Relaxed structures from a DFT study of N on O's site next to N on O's site in InGaZnO4 (P2/m)

They can include metastable forms and reference structures, such as a clean host or a free molecule. Learned potentials proposed many of the starting structures, and made any amorphous part.

A periodic cell (Ga24In24N2O94Zn24, charge +1, net moment 1 μB), relaxed in DD-r2SCAN (24.7% exact exchange):
168
Lattice="-9.4467 3.2725 -8.5453 -1.9887 -9.8174 8.5453 -7.7065 6.545 8.5453" pbc="T T T"
O -11.363 4.862 -5.38
O -8.56 3.28 -5.22
In -7.577 1.648 -4.25
In -10.413 -0.033 -4.094
In -10.406 3.311 -4.108
O -6.589 -0.015 -3.318
O -12.351 3.299 -3.233
O -9.484 -1.689 -3.122
O -9.451 1.642 -3.077
Zn -6.739 0.023 -1.354
Zn -12.385 -0.029 -1.255
Zn -12.383 3.278 -1.267
Zn -6.638 3.284 -1.29
Zn -12.366 6.552 -1.339
Ga -9.52 -1.658 -1.184
Ga -9.494 1.636 -1.159
Ga -3.797 1.607 -1.239
Ga -9.486 4.933 -1.187
Ga -15.225 8.175 -1.224
O -10.406 -0.01 -1.054
O -10.426 -3.294 -1.003
O -4.799 -0.009 -1.029
O -10.402 3.289 -1.02
O -7.679 -1.633 -0.921
O -13.404 1.63 -0.93
O -7.655 1.653 -0.89
O -13.399 4.93 -0.914
N -3.18 -1.637 0.618
O -9.458 -4.898 0.931
O -9.488 -1.636 0.919
O -9.475 1.614 0.913
O -3.758 1.596 0.912
O -15.219 4.891 0.889
O -9.471 4.914 0.929
O -15.195 8.177 0.92
O -12.477 -3.303 1.042
O -6.719 -3.25 1.037
O -12.467 -0.021 1.001
O -0.917 -0.016 1.039
O -12.472 3.255 1.018
O -6.739 3.275 1.032
O -6.726 -0.007 1.067
O -12.468 6.554 1.053
Ga -7.623 -4.887 1.22
Zn -4.714 -3.174 1.197
Ga -13.382 -1.661 1.219
Ga -7.649 -1.631 1.222
Zn -4.721 -0.083 1.201
Ga -13.389 1.612 1.186
Ga -7.631 1.635 1.24
Ga -13.38 4.908 1.158
Zn -10.507 -3.279 1.309
Zn -10.508 -0.008 1.337
Zn -10.491 3.266 1.266
Zn -10.41 -6.523 1.359
Zn -16.135 6.522 1.353
Ga -1.619 -1.64 1.608
O -7.635 -4.901 3.149
O -13.37 -1.639 3.148
O -13.399 1.59 3.114
O -13.423 4.902 3.076
O -13.39 8.234 3.121
O -4.765 -3.203 3.196
O -7.664 -1.629 3.15
O -4.769 -0.067 3.201
O -7.665 1.663 3.176
O -10.523 3.245 3.232
O -7.646 4.903 3.165
O -10.516 6.572 3.23
O -10.535 -3.268 3.281
O -10.548 0.011 3.297
O -16.281 3.262 3.263
O -4.839 3.254 3.276
O -16.285 6.559 3.317
O -1.85 -1.637 3.388
In -12.468 3.233 4.107
In -12.461 6.578 4.092
In -3.848 -4.897 4.232
In -6.69 -3.26 4.221
In -6.701 0 4.221
In -3.851 1.62 4.228
In -15.298 4.897 4.248
In -9.57 4.908 4.179
In -6.7 -6.533 4.282
In -9.547 -4.892 4.283
In -12.427 -3.267 4.256
In -15.295 -1.646 4.252
In -9.568 -1.627 4.292
In -12.436 -0.006 4.288
In -15.316 1.619 4.261
In -9.576 1.652 4.316
In -6.726 3.272 4.323
In -3.858 -1.636 4.366
O -14.315 -3.285 5.247
O -14.314 3.264 5.219
O -11.578 4.909 5.157
O -8.582 -6.535 5.281
O -2.892 -6.545 5.27
O -8.574 -3.261 5.261
O -2.912 -3.301 5.314
O -14.328 -0.006 5.263
O -8.588 0.018 5.268
O -8.658 3.338 5.343
O -5.789 -8.222 5.377
O -11.464 -4.863 5.43
O -5.75 -4.883 5.362
O -11.493 -1.634 5.396
O -5.781 -1.631 5.379
O -17.228 1.628 5.396
O -5.763 1.609 5.368
O -11.511 1.682 5.379
Ga -11.809 4.912 6.936
Zn -2.94 -6.583 7.243
Zn -8.635 -3.259 7.234
Zn -14.356 0.006 7.235
Zn -8.653 0.025 7.24
Zn -14.453 3.25 7.185
Ga -5.77 -4.916 7.303
Ga -11.481 -1.612 7.325
Ga -5.795 -1.642 7.317
Ga -17.24 1.614 7.324
Ga -5.796 1.636 7.304
Ga -11.506 1.673 7.307
Zn -8.707 3.354 7.343
Zn -8.713 6.446 7.347
O -6.655 -6.56 7.499
O -12.396 -3.252 7.543
O -6.671 -3.288 7.51
O -18.144 -0.023 7.507
O -12.386 0.03 7.502
O -6.688 -0.003 7.512
O -12.511 3.287 7.505
O -6.702 3.278 7.478
O -3.951 -8.234 7.633
O -9.64 -4.898 7.637
O -3.949 -4.948 7.64
O -15.375 -1.637 7.625
O -9.648 -1.622 7.611
O -15.405 1.625 7.613
O -9.67 1.676 7.632
N -10.248 4.909 7.926
O -11.467 -1.598 9.449
O -5.769 -4.924 9.478
O -5.776 -1.648 9.453
O -14.437 0.02 9.547
O -11.465 1.688 9.456
O -8.745 -3.258 9.579
O -8.761 0.014 9.59
O -8.628 3.281 9.573
Ga -15.343 -1.615 9.728
Ga -3.91 -8.218 9.783
Zn -6.763 -6.571 9.849
Ga -9.621 -4.904 9.773
Zn -12.478 -3.244 9.799
Ga -9.646 -1.63 9.787
Zn -12.476 0.037 9.847
Zn -6.789 -0.012 9.834
Ga -9.631 1.665 9.783
Zn -6.782 -3.287 9.855
O -9.666 -1.663 11.727
O -9.627 1.676 11.713
O -6.842 -3.284 11.828
O -12.525 -0.001 11.82
In -8.716 -0.013 12.808
In -8.726 -3.286 12.868
In -11.568 -1.649 12.857
O -7.752 -4.917 13.939
O -10.651 -3.343 13.893

A periodic cell (Ga24In24N2O94Zn24, charge -1, net moment 1 μB), relaxed in DD-r2SCAN (24.7% exact exchange):
168
Lattice="-9.4467 3.2725 -8.5453 -1.9887 -9.8174 8.5453 -7.7065 6.545 8.5453" pbc="T T T"
O -11.388 4.912 -5.414
O -8.544 3.266 -5.29
In -10.441 -0.002 -4.284
In -7.58 1.637 -4.276
In -10.44 3.274 -4.312
O -6.599 -0.001 -3.285
O -12.328 3.276 -3.292
O -9.495 1.625 -3.185
O -9.496 -1.635 -3.149
Zn -12.366 0.02 -1.295
Zn -6.639 -0.009 -1.317
Ga -3.783 1.638 -1.26
Zn -12.361 3.296 -1.294
Zn -6.676 3.282 -1.287
Ga -9.52 4.986 -1.257
Zn -12.3 6.535 -1.307
Ga -9.495 -1.644 -1.222
Ga -9.485 1.623 -1.244
Ga -15.211 8.172 -1.214
N -10.4 3.281 -1.104
O -10.403 -3.278 -1.03
O -10.393 -0.013 -1.026
O -4.68 0.002 -1.026
O -7.661 -1.641 -0.918
O -7.656 1.61 -0.92
O -13.397 1.651 -0.92
O -13.399 4.919 -0.91
O -9.483 -4.911 0.914
O -9.481 -1.639 0.921
O -3.772 -1.632 0.92
O -9.494 1.649 0.926
O -3.774 1.641 0.916
O -15.218 4.897 0.932
O -15.217 8.182 0.919
O -12.472 -3.268 1.011
O -6.748 -3.276 1.029
O -12.471 0.007 1.021
O -6.755 -0.001 1.04
O -1.039 0.002 1.029
O -6.742 3.261 1.02
O -12.471 3.27 1.059
O -9.47 4.816 1.064
O -12.533 6.539 1.149
Ga -7.65 -4.917 1.231
Ga -13.374 -1.633 1.211
Ga -7.65 -1.637 1.225
Ga -1.94 -1.634 1.213
Ga -13.378 1.641 1.232
Ga -7.659 1.638 1.225
Ga -13.386 4.907 1.238
Zn -10.51 -6.547 1.288
Zn -10.507 -3.274 1.287
Zn -4.781 -3.264 1.315
Zn -10.499 0.005 1.288
Zn -4.786 0.007 1.292
Zn -16.22 6.54 1.301
Zn -10.523 3.254 1.384
O -13.376 -1.633 3.136
O -1.943 -1.64 3.145
O -7.659 -4.899 3.16
O -7.651 -1.637 3.154
O -13.377 1.634 3.165
O -7.66 1.637 3.158
O -13.39 4.872 3.181
O -7.613 4.909 3.173
O -10.548 6.529 3.229
O -13.391 8.213 3.17
O -10.538 -3.269 3.251
O -4.828 -3.265 3.286
O -10.531 0.017 3.258
O -4.828 0 3.268
O -10.562 3.244 3.328
O -16.252 3.265 3.297
O -4.832 3.275 3.266
O -16.256 6.535 3.273
In -9.57 -1.633 4.248
In -9.567 4.918 4.223
In -12.424 6.544 4.214
In -6.72 -6.54 4.3
In -9.574 -4.906 4.262
In -3.856 -4.903 4.291
In -12.432 -3.272 4.26
In -6.719 -3.268 4.287
In -15.286 -1.641 4.276
In -3.854 -1.631 4.275
In -12.428 0.003 4.251
In -6.713 0.004 4.271
In -15.284 1.627 4.293
In -9.569 1.632 4.303
In -3.855 1.638 4.258
In -12.438 3.268 4.317
In -6.71 3.274 4.278
In -15.285 4.904 4.283
O -14.329 -3.278 5.237
O -2.892 -6.559 5.259
O -8.615 -6.535 5.283
O -11.479 -4.913 5.328
O -8.613 -3.261 5.276
O -2.878 -3.266 5.276
O -11.474 -1.617 5.331
O -14.304 -0.012 5.282
O -8.599 -0.008 5.275
O -14.326 3.261 5.297
O -8.601 3.286 5.269
O -5.761 -8.19 5.366
O -5.779 -4.891 5.404
O -5.771 -1.63 5.389
O -17.185 1.63 5.415
O -11.492 1.618 5.407
O -5.772 1.635 5.387
O -11.484 4.92 5.385
Zn -2.931 -6.546 7.227
Zn -8.642 3.278 7.239
Zn -8.648 6.55 7.209
Ga -5.782 -4.899 7.329
Zn -8.672 -3.253 7.261
Ga -11.517 -1.672 7.258
Ga -5.778 -1.631 7.321
Zn -14.339 -0.033 7.261
Zn -8.649 -0.006 7.256
Ga -17.197 1.626 7.335
Ga -11.485 1.627 7.336
Ga -5.771 1.635 7.322
Zn -14.353 3.258 7.266
Ga -11.486 4.912 7.303
O -6.676 -6.546 7.498
O -6.689 -3.26 7.516
O -18.117 -0.006 7.513
O -12.37 -0.009 7.547
O -6.679 0.001 7.51
O -12.383 3.274 7.508
O -6.68 3.267 7.519
O -3.944 -8.183 7.626
O -9.663 -4.897 7.646
O -3.941 -4.9 7.616
N -12.404 -3.243 7.64
O -15.376 -1.657 7.638
O -15.362 1.617 7.636
O -9.651 1.642 7.623
O -9.656 4.915 7.628
O -9.689 -1.611 7.656
O -5.762 -4.905 9.452
O -5.762 -1.637 9.477
O -11.469 1.658 9.471
O -8.739 -3.27 9.584
O -14.462 -0.005 9.582
O -8.724 0.014 9.584
O -8.742 3.275 9.579
Ga -3.932 -8.179 9.75
Zn -12.478 -3.271 9.704
O -11.439 -1.578 9.721
Zn -6.774 -6.547 9.842
Ga -9.642 -4.918 9.773
Ga -15.371 -1.642 9.776
Ga -9.632 -1.624 9.793
Ga -9.64 1.638 9.78
Zn -6.783 -3.271 9.858
Zn -12.49 0.013 9.851
Zn -6.773 -0.003 9.87
O -9.565 -1.634 11.738
O -9.643 1.636 11.711
O -6.799 -3.277 11.831
O -12.557 0.047 11.84
In -11.553 -1.637 12.705
In -8.688 -3.277 12.842
In -8.693 -0.002 12.844
O -10.604 -3.261 13.791
O -7.748 -4.913 13.949

A periodic cell (Ga24In24N2O94Zn24, charge -2), relaxed in DD-r2SCAN (24.7% exact exchange):
168
Lattice="-9.4467 3.2725 -8.5453 -1.9887 -9.8174 8.5453 -7.7065 6.545 8.5453" pbc="T T T"
O -11.385 4.909 -5.412
O -8.545 3.261 -5.288
In -10.441 0.002 -4.27
In -10.445 3.263 -4.292
In -7.589 1.641 -4.245
O -6.609 0.009 -3.258
O -12.333 3.27 -3.291
O -9.498 1.63 -3.178
O -9.502 -1.637 -3.14
Zn -12.361 0.032 -1.28
Zn -6.649 0.001 -1.288
Zn -12.299 3.297 -1.277
Zn -6.7 3.29 -1.255
Ga -9.584 4.911 -1.338
Zn -12.29 6.521 -1.276
Ga -9.497 -1.624 -1.208
Ga -3.787 1.639 -1.235
Ga -9.525 1.697 -1.219
Ga -15.208 8.169 -1.194
O -10.403 -3.272 -1.018
O -10.391 0.009 -1.019
O -4.669 -0.013 -1.042
O -7.661 -1.647 -0.92
O -7.676 1.616 -0.911
O -13.398 1.656 -0.918
N -10.402 3.3 -0.877
O -13.402 4.914 -0.904
O -9.484 -4.919 0.921
O -9.476 -1.649 0.918
O -3.769 -1.636 0.942
O -3.769 1.636 0.904
O -15.243 4.914 0.923
O -15.224 8.18 0.914
O -12.476 -3.272 1.015
O -6.745 -3.278 1.033
O -12.476 0.005 1.026
O -6.727 -0.021 1.03
O -1.042 -0.005 1.036
O -6.727 3.255 1.017
O -9.439 1.563 1.058
O -12.55 3.276 1.126
O -12.546 6.538 1.15
Ga -7.647 -4.916 1.231
Ga -13.375 -1.63 1.223
Ga -7.648 -1.64 1.235
Ga -1.945 -1.638 1.212
Ga -13.387 1.643 1.246
Ga -7.633 1.621 1.243
Zn -10.486 3.28 1.164
Ga -13.407 4.909 1.248
Zn -10.521 -6.552 1.29
Zn -10.505 -3.274 1.287
Zn -4.775 -3.26 1.311
Zn -10.503 -0.009 1.31
Zn -4.769 -0.008 1.302
Zn -16.239 6.547 1.315
O -9.416 4.91 1.536
O -13.373 -1.634 3.147
O -7.655 -4.899 3.162
O -7.656 -1.643 3.165
O -1.943 -1.643 3.154
O -13.394 1.6 3.182
O -7.597 1.632 3.176
O -10.604 3.189 3.227
O -13.422 4.903 3.193
O -7.433 4.911 3.189
O -10.603 6.631 3.236
O -13.41 8.225 3.186
O -10.53 -3.263 3.25
O -4.832 -3.267 3.29
O -10.552 -0.031 3.283
O -4.826 0.001 3.277
O -16.251 3.268 3.301
O -4.798 3.263 3.284
O -16.256 6.537 3.287
In -9.535 4.91 3.919
In -9.569 -4.907 4.242
In -9.569 1.639 4.213
In -6.724 -6.54 4.312
In -3.856 -4.901 4.294
In -12.43 -3.268 4.252
In -6.72 -3.268 4.299
In -15.276 -1.644 4.295
In -9.574 -1.638 4.291
In -3.854 -1.633 4.279
In -12.425 -0.004 4.295
In -6.707 0.002 4.287
In -15.275 1.63 4.306
In -3.845 1.632 4.285
In -12.428 3.269 4.257
In -6.682 3.27 4.316
In -15.287 4.908 4.303
In -12.435 6.548 4.25
O -8.63 3.315 5.183
O -2.887 -6.554 5.274
O -8.622 -6.516 5.306
O -11.47 -4.909 5.297
O -14.31 -3.28 5.26
O -8.616 -3.28 5.295
O -2.883 -3.27 5.284
O -14.307 -0.016 5.306
O -8.604 0.014 5.265
O -14.312 3.262 5.295
O -11.473 4.909 5.329
O -5.774 -8.169 5.396
O -5.777 -4.894 5.408
O -11.484 -1.644 5.37
O -5.775 -1.635 5.395
O -17.187 1.642 5.424
O -11.482 1.626 5.396
O -5.76 1.63 5.408
Zn -8.66 3.291 7.145
Zn -2.93 -6.545 7.243
Zn -8.652 0.009 7.243
Ga -11.475 4.906 7.229
Zn -8.661 6.525 7.15
Ga -5.783 -4.899 7.335
Zn -8.689 -3.276 7.287
Ga -11.513 -1.696 7.321
Ga -5.776 -1.633 7.333
Zn -14.336 -0.037 7.279
Ga -17.202 1.63 7.344
Ga -11.479 1.628 7.315
Ga -5.772 1.636 7.341
Zn -14.345 3.261 7.261
O -6.683 -6.54 7.512
O -6.691 -3.267 7.511
O -18.13 -0.003 7.506
O -12.367 -0.007 7.537
O -6.684 -0.002 7.512
O -12.373 3.279 7.507
O -6.703 3.271 7.496
O -3.934 -8.197 7.614
O -3.942 -4.9 7.622
O -9.668 -1.607 7.638
O -15.364 1.62 7.644
O -9.645 1.661 7.622
O -9.662 4.907 7.629
O -9.731 -4.901 7.723
N -12.386 -3.296 7.679
O -15.369 -1.659 7.661
O -5.762 -4.905 9.467
O -5.773 -1.641 9.477
O -11.468 1.658 9.473
O -8.717 -3.247 9.572
O -11.428 -1.56 9.634
O -14.459 -0.005 9.594
O -8.724 0.026 9.589
O -8.745 3.28 9.599
Zn -12.473 -3.274 9.716
Ga -3.926 -8.189 9.755
Ga -9.611 -4.905 9.787
Ga -15.374 -1.644 9.792
Ga -9.623 -1.614 9.798
Ga -9.639 1.649 9.775
Zn -6.769 -6.549 9.864
Zn -6.775 -3.27 9.882
Zn -12.485 0.018 9.867
Zn -6.773 -0.001 9.872
O -9.579 -1.63 11.737
O -9.646 1.638 11.715
O -12.552 0.044 11.849
O -6.78 -3.269 11.85
In -11.559 -1.634 12.762
In -8.694 0.002 12.837
In -8.671 -3.271 12.87
O -10.618 -3.311 13.735
O -7.712 -4.91 13.981

A periodic cell (Ga24In24N2O94Zn24, charge +2, net moment 2 μB), relaxed in r2SCAN:
168
Lattice="-9.5138 3.2959 -8.5977 -2.0024 -9.8877 8.5977 -7.7605 6.5918 8.5977" pbc="T T T"
O -11.458 4.931 -5.429
O -8.617 3.276 -5.314
In -7.634 1.652 -4.299
In -10.509 3.295 -4.299
In -10.507 0.016 -4.191
O -6.671 0.007 -3.29
O -12.406 3.28 -3.285
O -9.549 -1.646 -3.136
O -9.551 1.668 -3.143
Zn -12.471 0.011 -1.265
Zn -6.7 0.021 -1.31
Zn -12.451 3.294 -1.309
Zn -6.7 3.3 -1.337
Zn -12.456 6.588 -1.311
Ga -15.277 8.272 -1.265
Ga -9.551 -1.653 -1.197
Ga -3.81 1.649 -1.247
Ga -9.564 1.66 -1.211
Ga -9.569 4.943 -1.245
O -10.476 -3.303 -1.051
O -4.728 0.002 -1.057
O -10.472 0.01 -1.012
O -10.476 3.302 -0.99
O -7.694 -1.63 -0.909
O -13.494 1.669 -0.909
O -7.718 1.669 -0.884
O -13.48 4.934 -0.936
O -9.545 -4.959 0.896
O -9.541 -1.677 0.903
O -3.798 -1.65 0.915
O -3.791 1.625 0.91
O -15.325 4.952 0.906
O -15.302 8.249 0.907
O -12.554 -3.296 1.008
O -6.753 -3.308 1.006
O -12.577 0 1.002
O -9.562 1.643 0.986
O -9.569 4.957 0.991
O -12.568 6.598 0.996
O -6.797 0.02 1.072
O -1.026 0.005 1.052
O -12.546 3.303 1.058
O -6.794 3.303 1.118
Ga -7.69 -4.944 1.203
Ga -13.477 -1.653 1.209
Ga -7.683 -1.659 1.212
Zn -10.594 -0.034 1.237
Ga -13.493 1.657 1.204
Ga -7.711 1.658 1.227
Ga -13.468 4.948 1.215
Zn -10.568 -6.591 1.306
Zn -10.577 -3.316 1.287
Zn -4.784 -3.317 1.288
Ga -1.977 -1.596 1.294
Zn -4.823 0 1.311
Zn -10.579 3.302 1.302
Zn -16.26 6.607 1.379
O -7.71 -4.95 3.143
O -13.482 -1.678 3.149
O -7.698 -1.679 3.143
O -13.501 1.646 3.132
O -1.946 -1.674 3.197
O -10.672 -0.105 3.216
O -7.742 1.686 3.232
O -4.778 3.275 3.238
O -13.47 4.957 3.163
O -10.662 6.675 3.232
O -13.477 8.252 3.152
O -10.634 -3.345 3.263
O -4.827 -3.322 3.272
O -4.861 -0.009 3.297
O -16.413 3.309 3.277
O -10.543 3.294 3.34
O -7.774 4.846 3.268
O -16.403 6.592 3.316
In -9.71 1.501 4.145
In -12.568 -0.04 4.248
In -6.641 3.266 4.181
In -9.728 5.049 4.185
In -6.755 -6.583 4.259
In -9.635 -4.969 4.275
In -12.522 -3.313 4.297
In -6.757 -3.311 4.267
In -15.387 -1.655 4.281
In -9.651 -1.723 4.254
In -3.888 -1.659 4.309
In -6.764 -0.035 4.297
In -15.412 1.645 4.267
In -3.852 1.625 4.296
In -12.542 3.29 4.263
In -15.403 4.941 4.301
In -12.546 6.621 4.291
In -3.899 -4.933 4.385
O -8.681 -0.11 5.239
O -8.652 -6.597 5.298
O -2.912 -6.602 5.328
O -14.422 -3.306 5.311
O -8.662 -3.339 5.29
O -14.448 -0.008 5.286
O -11.686 1.6 5.323
O -14.436 3.294 5.288
O -5.807 -8.218 5.405
O -11.562 -4.955 5.429
O -5.835 -4.947 5.43
O -2.911 -3.28 5.354
O -11.574 -1.666 5.415
O -5.811 -1.674 5.421
O -17.326 1.622 5.422
O -5.829 1.662 5.396
O -11.553 4.956 5.386
N -9.185 2.509 6.06
N -9.612 1.808 7.059
Zn -8.678 -0.044 7.23
Zn -8.689 6.659 7.249
Zn -2.944 -6.583 7.313
Zn -8.712 -3.318 7.257
Ga -11.561 -1.645 7.347
Zn -14.443 0.018 7.262
Ga -5.804 1.643 7.345
Ga -11.614 1.671 7.26
Zn -14.464 3.308 7.27
Ga -11.569 4.963 7.34
Ga -5.832 -4.941 7.373
Ga -5.827 -1.654 7.365
Ga -17.318 1.645 7.37
O -18.243 -0.006 7.529
O -12.465 0.02 7.547
O -6.73 0.008 7.524
O -12.479 3.317 7.514
O -6.651 3.328 7.529
O -6.742 -6.599 7.585
O -12.472 -3.298 7.582
O -6.755 -3.295 7.576
O -15.454 -1.627 7.648
Zn -8.524 3.58 7.624
O -3.968 -8.231 7.666
O -9.729 -4.957 7.711
O -3.981 -4.944 7.653
O -9.702 -1.658 7.677
O -15.468 1.655 7.658
O -9.727 5.041 7.669
O -11.404 1.677 9.368
O -5.809 -4.933 9.502
O -11.555 -1.611 9.494
O -5.84 -1.631 9.503
O -8.835 0.087 9.519
O -14.521 0.008 9.608
O -8.799 3.295 9.605
O -8.835 -3.307 9.702
Ga -3.95 -8.237 9.823
Zn -6.8 -6.601 9.847
Ga -9.73 -4.956 9.822
Zn -12.593 -3.256 9.84
Ga -15.451 -1.629 9.81
Ga -9.714 -1.626 9.809
Zn -6.841 -3.294 9.888
Zn -6.841 0.017 9.898
Zn -12.54 0.053 9.861
Ga -9.68 1.669 10.037
O -9.705 -1.608 11.754
O -12.594 0.062 11.848
O -6.881 -3.314 11.872
O -9.704 1.665 11.874
In -8.772 -3.297 12.875
In -11.649 -1.603 12.857
In -8.753 -0.01 12.977
O -10.693 -3.31 13.858
O -7.84 -4.981 13.98

A periodic cell (Ga24In24N2O94Zn24, charge +1, net moment 1 μB), relaxed in r2SCAN:
168
Lattice="-9.5138 3.2959 -8.5977 -2.0024 -9.8877 8.5977 -7.7605 6.5918 8.5977" pbc="T T T"
O -11.443 4.894 -5.417
O -8.622 3.304 -5.257
In -7.63 1.66 -4.275
In -10.487 -0.035 -4.112
In -10.48 3.336 -4.128
O -6.634 -0.016 -3.334
O -12.44 3.324 -3.245
O -9.55 -1.706 -3.138
O -9.515 1.654 -3.091
Zn -6.786 0.022 -1.361
Zn -12.473 -0.031 -1.259
Zn -12.472 3.302 -1.271
Zn -6.684 3.307 -1.293
Zn -12.454 6.6 -1.346
Ga -9.588 -1.671 -1.187
Ga -9.561 1.646 -1.161
Ga -3.823 1.616 -1.241
Ga -9.553 4.969 -1.19
Ga -15.336 8.233 -1.227
O -10.485 -0.011 -1.059
O -10.505 -3.318 -1.002
O -4.838 -0.013 -1.028
O -10.48 3.312 -1.02
O -7.73 -1.644 -0.924
O -13.496 1.641 -0.934
O -7.704 1.664 -0.892
O -13.493 4.968 -0.919
N -3.198 -1.649 0.628
O -9.528 -4.935 0.935
O -9.558 -1.648 0.923
O -9.543 1.623 0.917
O -3.79 1.601 0.913
O -15.332 4.928 0.89
O -9.539 4.95 0.933
O -15.305 8.235 0.923
O -12.561 -3.33 1.044
O -6.759 -3.273 1.041
O -12.549 -0.022 1
O -0.918 -0.021 1.038
O -12.556 3.279 1.019
O -6.78 3.298 1.032
O -6.765 -0.008 1.073
O -12.551 6.602 1.058
Ga -7.674 -4.921 1.223
Zn -4.74 -3.177 1.198
Ga -13.475 -1.675 1.222
Ga -7.7 -1.642 1.226
Zn -4.745 -0.103 1.202
Ga -13.483 1.623 1.189
Ga -7.681 1.646 1.245
Ga -13.475 4.945 1.16
Zn -10.581 -3.304 1.313
Zn -10.582 -0.009 1.345
Zn -10.564 3.289 1.269
Zn -10.482 -6.571 1.366
Zn -16.249 6.569 1.36
Ga -1.628 -1.652 1.625
O -13.495 1.598 3.129
O -13.52 4.937 3.09
O -13.486 8.297 3.137
O -7.689 -4.938 3.165
O -4.796 -3.223 3.207
O -13.465 -1.65 3.164
O -7.721 -1.64 3.167
O -4.8 -0.07 3.212
O -7.72 1.677 3.193
O -10.596 3.267 3.243
O -7.698 4.938 3.182
O -10.587 6.621 3.241
O -10.608 -3.291 3.293
O -10.622 0.012 3.313
O -16.396 3.285 3.275
O -4.874 3.277 3.289
O -16.402 6.607 3.333
O -1.863 -1.649 3.415
In -12.556 3.255 4.127
In -12.549 6.626 4.111
In -6.737 -3.283 4.244
In -6.748 0 4.243
In -9.636 4.943 4.202
In -6.746 -6.579 4.311
In -9.614 -4.927 4.31
In -3.875 -4.932 4.255
In -12.514 -3.291 4.279
In -15.402 -1.658 4.277
In -9.636 -1.639 4.32
In -12.524 -0.006 4.317
In -15.424 1.63 4.287
In -3.878 1.631 4.252
In -9.644 1.664 4.345
In -15.406 4.931 4.274
In -3.886 -1.648 4.395
In -6.774 3.296 4.353
O -11.659 4.944 5.181
O -8.642 -6.582 5.322
O -2.912 -6.591 5.309
O -14.416 -3.309 5.284
O -8.634 -3.285 5.3
O -14.43 -0.006 5.303
O -8.648 0.019 5.307
O -14.414 3.287 5.256
O -5.83 -8.283 5.414
O -5.789 -4.916 5.398
O -2.935 -3.326 5.355
O -11.573 -1.646 5.433
O -5.824 -1.643 5.415
O -17.349 1.641 5.432
O -5.802 1.619 5.403
O -11.593 1.697 5.416
O -8.722 3.365 5.385
O -11.543 -4.895 5.467
Ga -11.893 4.948 6.972
Zn -14.556 3.274 7.231
Zn -2.961 -6.634 7.29
Zn -8.696 -3.281 7.282
Zn -14.457 0.007 7.283
Zn -8.715 0.029 7.288
Ga -5.811 -4.951 7.352
Ga -5.838 -1.654 7.365
Ga -11.563 -1.622 7.374
Ga -17.364 1.624 7.374
Ga -5.841 1.65 7.352
Ga -11.587 1.688 7.357
Zn -8.777 3.398 7.394
Zn -8.782 6.472 7.398
O -6.757 3.303 7.524
O -6.705 -6.608 7.55
O -12.489 -3.274 7.597
O -6.724 -3.312 7.562
O -18.279 -0.024 7.555
O -12.478 0.033 7.553
O -6.742 -0.003 7.565
O -12.604 3.316 7.558
O -3.973 -8.299 7.684
O -3.973 -4.987 7.69
O -9.704 -4.933 7.686
O -15.48 -1.649 7.673
O -9.712 -1.632 7.661
O -15.511 1.639 7.662
O -9.732 1.694 7.683
N -10.324 4.944 7.968
O -5.813 -4.96 9.533
O -5.821 -1.66 9.508
O -11.551 -1.606 9.504
O -11.552 1.707 9.51
O -8.801 -3.281 9.632
O -14.533 0.021 9.598
O -8.819 0.016 9.644
O -8.684 3.309 9.624
Ga -3.937 -8.28 9.837
Ga -9.686 -4.939 9.829
Ga -15.45 -1.625 9.783
Ga -9.713 -1.641 9.842
Ga -9.699 1.679 9.837
Zn -6.809 -6.622 9.906
Zn -12.565 -3.265 9.855
Zn -6.828 -3.311 9.913
Zn -12.563 0.042 9.904
Zn -6.837 -0.012 9.89
O -9.735 -1.676 11.796
O -9.694 1.691 11.78
O -6.89 -3.308 11.894
O -12.612 -0.002 11.885
In -8.788 -3.31 12.95
In -11.649 -1.661 12.939
In -8.778 -0.013 12.883
O -7.803 -4.952 14.027
O -10.728 -3.369 13.987
